Relaxed surfaces of LaYAlScO6 (P-1)

Miller indices refer to the conventional cell with roughly a = 5.4 Å, b = 5.6 Å, c = 7.8 Å, alpha = 90.0°, beta = 90.3°, gamma = 90.0°. A slab's termination, or an adsorbate's site, needn't be the most stable one. Unless it was free, the lattice is the bulk crystal's, which may come from another functional.

A (112) slab (8 Al, 8 La, 48 O, 8 Sc and 8 Y atoms), relaxed in r2SCAN:
80
Lattice="7.7283 0 0 -0.1034 11.0185 0 0 0 26.1739" pbc="T T F"
O 5.581 3.35 8.002
O 1.941 5.174 8.091
O 6.024 8.858 8.071
O 1.68 10.654 8.136
O 3.826 6.904 8.563
La 0.034 4.18 8.824
Sc 5.825 1.598 8.919
Y 3.851 4.385 8.936
La 3.907 9.616 8.86
O 3.875 0.981 9.016
O 0.201 1.775 8.979
Sc 5.796 7.098 9.006
Al 1.969 1.154 9.109
Al 2.069 6.719 9.101
Y 0.097 9.572 9.148
O 0.167 6.872 9.206
O 2.405 2.909 9.936
O 2.08 8.45 9.891
O 5.549 5.285 10.136
O 6.161 10.8 10.142
O 1.695 0.33 10.716
O 5.741 2.524 10.699
O 2.399 5.817 10.666
O 5.427 8.086 10.695
O 0.031 4.111 11.224
Y 7.649 1.517 11.539
La 3.83 1.404 11.641
Sc 2.031 4.05 11.723
Al 5.925 4.144 11.689
O -0.039 9.152 11.682
Sc 1.986 9.559 11.705
Al 5.839 9.653 11.691
O 3.987 10.061 11.741
La 0.252 6.767 11.762
Y 4.127 6.692 11.897
O 4.072 4.1 12.107
O 6.063 5.747 12.709
O 6.384 0.158 12.796
O 2.37 7.851 12.843
O 1.676 2.365 12.886
O 6.337 3.039 13.288
O 5.54 8.571 13.331
O 1.629 5.247 13.378
O 1.847 10.675 13.465
O 3.941 1.304 14.067
Y 3.783 9.73 14.277
O 3.923 6.361 14.432
La -0.07 9.656 14.412
Al 2.088 1.261 14.485
Sc 5.983 1.354 14.451
La 4.183 4 14.532
Al 2.071 6.77 14.483
Sc 5.924 6.864 14.469
O 0.221 7.271 14.492
Y 0.364 3.888 14.635
O 0.255 1.293 14.949
O 2.272 2.881 15.475
O 6.319 5.074 15.458
O 2.483 8.337 15.479
O 5.511 10.606 15.508
O 2.464 0.119 16.038
O 1.749 5.623 16.032
O 5.609 2.496 16.238
O 5.83 7.972 16.283
Y 0.085 6.851 17.026
O 0.015 9.55 16.968
Al 6.044 4.251 17.065
Al 5.841 9.704 17.073
Y 4.162 1.019 17.238
O 0.085 3.63 17.195
O 4.138 4.423 17.158
Sc 2.114 9.325 17.168
La 0.251 1.224 17.35
Sc 2.189 3.806 17.255
La 4.003 6.807 17.314
O 4.084 9.519 17.611
O 6.23 5.768 18.038
O 6.073 0.231 18.082
O 1.886 7.565 18.103
O 2.432 2.054 18.171

A (-112) slab (8 Al, 8 La, 48 O, 8 Sc and 8 Y atoms), relaxed in r2SCAN:
80
Lattice="7.8113 0 0 -0.1737 10.9079 0 0 0 26.5571" pbc="T T F"
O 2.223 0.698 8.232
O 1.807 6.11 8.21
O 5.838 2.475 8.261
O 5.789 7.868 8.28
O 7.556 9.857 8.782
La 7.758 1.405 8.935
Sc 1.83 4.366 9.107
O 7.571 4.476 9.102
Sc 1.739 9.813 9.116
Y 4.041 1.452 9.161
Y 7.562 6.826 9.235
La 3.748 7.03 9.16
O 3.854 3.783 9.281
Al 5.808 3.962 9.332
Al 5.818 9.405 9.282
O 3.856 9.502 9.433
O 5.931 0.246 10.08
O 5.514 5.663 10.114
O 1.461 7.976 10.26
O 1.398 2.592 10.427
O 6.146 8.428 10.762
O 6.108 3.119 10.919
O 2.018 5.279 10.878
O 1.622 10.734 10.869
O 3.769 1.51 11.414
O 3.675 7.324 11.721
Y 0.176 3.99 11.83
La 3.849 4.032 11.814
Sc 5.793 1.326 11.905
Al 1.897 1.399 11.884
Sc 5.699 6.799 11.887
Al 1.821 6.871 11.871
Y 3.47 9.618 11.899
O -0.052 6.347 11.958
La 7.608 9.666 12.043
O 0.02 1.273 12.398
O 1.586 8.401 12.938
O 2.07 2.941 12.952
O 5.255 10.505 13.015
O 5.273 5.267 13.229
O 2.376 0.163 13.328
O 2.221 5.833 13.542
O 5.579 2.489 13.605
O 5.889 7.937 13.619
O 7.629 4.157 14.159
La 7.679 6.672 14.514
O 7.528 9.991 14.599
La 3.8 1.398 14.743
Y 7.473 1.44 14.727
Al 5.752 4.031 14.673
Sc 1.856 4.104 14.652
Y 4.006 6.72 14.658
Sc 1.776 9.539 14.67
Al 5.654 9.467 14.686
O 3.8 9.014 14.836
O 3.88 3.92 15.143
O 1.542 2.311 15.638
O 5.632 0.151 15.68
O 5.854 5.604 15.688
O 1.329 7.91 15.795
O 6.251 2.838 16.13
O 6.015 8.361 16.297
O 1.962 10.675 16.443
O 1.718 5.184 16.477
O 3.619 6.836 17.125
Al 1.841 1.468 17.225
O 3.795 1.647 17.276
Al 1.657 6.933 17.275
Y -0.087 9.512 17.322
Sc 5.819 1.064 17.45
Y 3.609 3.978 17.396
Sc 5.737 6.525 17.441
La 3.727 9.308 17.397
O 0.078 0.954 17.455
La 7.702 4.025 17.622
O -0.081 6.481 17.775
O 1.811 2.955 18.296
O 5.426 4.732 18.325
O 1.686 8.47 18.277
O 5.669 10.228 18.347

A (010) slab (4 Al, 4 La, 24 O, 4 Sc and 4 Y atoms), relaxed in r2SCAN with the first 16 atoms held:
40
Lattice="5.4362 0 0 0.0513 7.7601 0 0 0 26.369" pbc="T T F"
La 0.124 1.917 11.535
O 2.396 5.884 11.534
Sc 2.803 3.855 11.757
Al 2.829 7.735 11.757
O 3.21 1.827 11.981
La 0.046 5.794 11.979
O 1.272 0.286 12.862
O 1.187 3.499 12.998
O 3.996 4.261 13.45
O 3.875 7.324 13.371
Y 2.749 1.893 14.253
Al 0.115 3.843 14.533
O 0.684 5.698 14.471
Sc 0.14 7.723 14.533
O 4.982 1.987 14.595
Y 2.917 5.793 14.812
O 3.556 7.657 8.1
O 3.729 4.061 8.19
Y 2.922 1.98 8.847
O 0.538 5.677 8.829
Sc 5.367 7.671 8.945
O 5.157 2.022 8.962
Al 5.325 3.934 9.084
Y 2.741 5.8 9.163
O 1.608 3.523 9.989
O 1.671 0.384 10.139
O 4.481 4.106 10.669
O 4.372 7.48 10.678
O 1.819 0.34 15.574
O 1.702 3.428 15.571
O 4.486 4.204 16.117
O 4.404 7.43 16.282
Al 2.696 0.046 17.123
O 2.576 5.866 17.126
La 0.158 1.895 17.176
Sc 2.745 3.746 17.235
O 3.251 1.782 17.502
La 0.234 5.833 17.634
O 1.215 0.086 18.188
O 1.038 3.777 18.299

A (1-12) slab (8 Al, 8 La, 48 O, 8 Sc and 8 Y atoms), relaxed in r2SCAN:
80
Lattice="7.8113 0 0 0.1507 10.9937 0 0 0 26.2253" pbc="T T F"
O 5.869 0.711 8.043
O 5.803 6.139 8.014
O 1.928 2.498 8.157
O 2.216 7.898 8.226
O 0.141 9.478 8.732
La 7.828 7.05 8.803
La 3.682 1.354 8.992
Sc 5.775 4.393 9
Sc 5.977 9.94 8.985
O 7.737 3.846 9.062
O 3.629 4.638 9.06
Y 4.006 6.997 9.052
Y 7.621 1.55 9.153
Al 1.845 3.994 9.163
Al 1.957 9.476 9.165
O 3.845 9.79 9.235
O 1.559 0.262 9.932
O 1.426 5.636 10.148
O 6.018 8.046 10.112
O 5.391 2.604 10.16
O 6.177 0.033 10.597
O 2.043 3.13 10.738
O 6.09 5.338 10.75
O 1.825 8.672 10.769
O 3.919 6.837 11.314
Y 0.112 4.281 11.65
La 3.914 4.289 11.64
Al 5.717 1.468 11.699
O 7.596 1.986 11.679
Al 5.785 6.967 11.728
O 3.838 0.88 11.754
Sc 1.823 1.379 11.752
Sc 1.87 6.899 11.772
La 7.654 9.551 11.844
Y 3.627 9.6 11.911
O 7.649 7.022 12.216
O 5.458 8.592 12.71
O 5.286 2.868 12.888
O 2.056 5.211 12.92
O 1.613 10.731 12.947
O 6.002 0.357 13.278
O 5.558 5.878 13.305
O 2.329 8.22 13.337
O 2.157 2.497 13.515
O 7.777 4.067 14.009
Y 3.988 1.488 14.314
La 7.771 1.538 14.381
Al 1.83 4.122 14.498
Sc 5.745 4.19 14.453
O 7.83 9.102 14.546
Al 1.898 9.621 14.526
Sc 5.792 9.71 14.474
O 3.776 10.208 14.471
La 3.701 6.8 14.586
Y 7.502 6.808 14.575
O 3.696 4.252 14.912
O 5.789 2.416 15.456
O 1.524 5.751 15.475
O 5.572 7.959 15.487
O 1.287 0.062 15.628
O 1.596 3.043 16.113
O 6.189 5.453 16.078
O 2.223 8.484 16.065
O 6.056 10.827 16.293
O 3.769 1.299 16.99
Al 5.658 1.612 17.061
Al 5.769 7.094 17.062
Y 7.805 9.538 17.073
Sc 1.638 1.148 17.241
Y 3.608 4.092 17.174
O 3.985 6.451 17.166
Sc 1.84 6.696 17.226
O 7.689 7.243 17.163
La 3.932 9.735 17.233
La 7.598 4.038 17.422
O 7.474 1.611 17.494
O 5.398 3.191 17.999
O 5.687 8.59 18.068
O 1.811 4.95 18.211
O 1.746 10.377 18.182
